Relaxed point defects in FeScRh2 (Fm-3m)

Each is one defect in a periodic cell, named by the atoms that it adds and removes. Nearby atoms may have rearranged, and its site needn't be the most stable one. Unless it was free, the lattice is the bulk crystal's, which may come from another functional.

One Fe vacancy (Fe15Rh32Sc16, net moment 68.4 μB), relaxed in r2SCAN:
63
Lattice="-6.1943 6.1943 -6.1943 6.1943 6.1943 -6.1943 6.1943 -6.1943 -6.1943" pbc="T T T"
Rh 4.656 4.656 -13.938
Fe 3.097 3.097 -12.389
Sc 6.194 3.097 -12.389
Sc 3.097 6.194 -12.389
Rh 4.645 1.538 -10.851
Rh 7.744 1.538 -10.851
Rh 1.538 4.645 -10.851
Rh 1.538 7.744 -10.851
Rh 1.595 1.595 -10.794
Rh 4.656 4.656 -10.839
Sc 0 0 -9.385
Fe 3.097 0 -9.291
Sc 6.194 0 -9.292
Fe 9.291 0 -9.291
Fe 0 3.097 -9.291
Sc 3.097 3.097 -9.292
Fe 6.194 3.097 -9.292
Sc 0 6.194 -9.292
Fe 3.097 6.194 -9.292
Fe 0 9.291 -9.291
Rh 4.6 4.6 -7.789
Rh 1.538 -1.538 -7.744
Rh 4.656 -1.55 -7.732
Rh 7.732 -1.55 -7.732
Rh -1.538 1.538 -7.744
Rh 1.538 1.538 -7.744
Rh 4.656 1.55 -7.732
Rh 7.732 1.55 -7.732
Rh -1.55 4.656 -7.732
Rh 1.55 4.656 -7.732
Rh -1.55 7.732 -7.732
Rh 1.55 7.732 -7.732
Sc 6.194 -3.19 -6.194
Fe 3.097 -3.097 -6.194
Fe 0 0 -6.194
Sc 3.097 0 -6.194
Fe 6.194 0 -6.194
Fe -3.097 3.097 -6.194
Sc 0 3.097 -6.194
Fe 3.097 3.097 -6.194
Sc 6.194 3.19 -6.194
Sc -3.19 6.194 -6.194
Fe 0 6.194 -6.194
Sc 3.19 6.194 -6.194
Rh 4.656 -1.55 -4.656
Rh 4.656 1.55 -4.656
Rh -1.55 4.656 -4.656
Rh 1.55 4.656 -4.656
Rh 4.6 -4.6 -4.6
Rh 1.538 -1.538 -4.645
Rh -1.538 1.538 -4.645
Rh 1.538 1.538 -4.645
Rh -4.6 4.6 -4.6
Rh 4.6 4.6 -4.6
Sc 3.097 -3.097 -3.097
Fe 3.097 0 -3.097
Sc -3.097 3.097 -3.097
Fe 0 3.097 -3.097
Sc 3.097 3.097 -3.097
Sc 0 0 -3.004
Rh 1.595 -1.595 -1.595
Rh -1.595 1.595 -1.595
Rh 1.595 1.595 -1.595
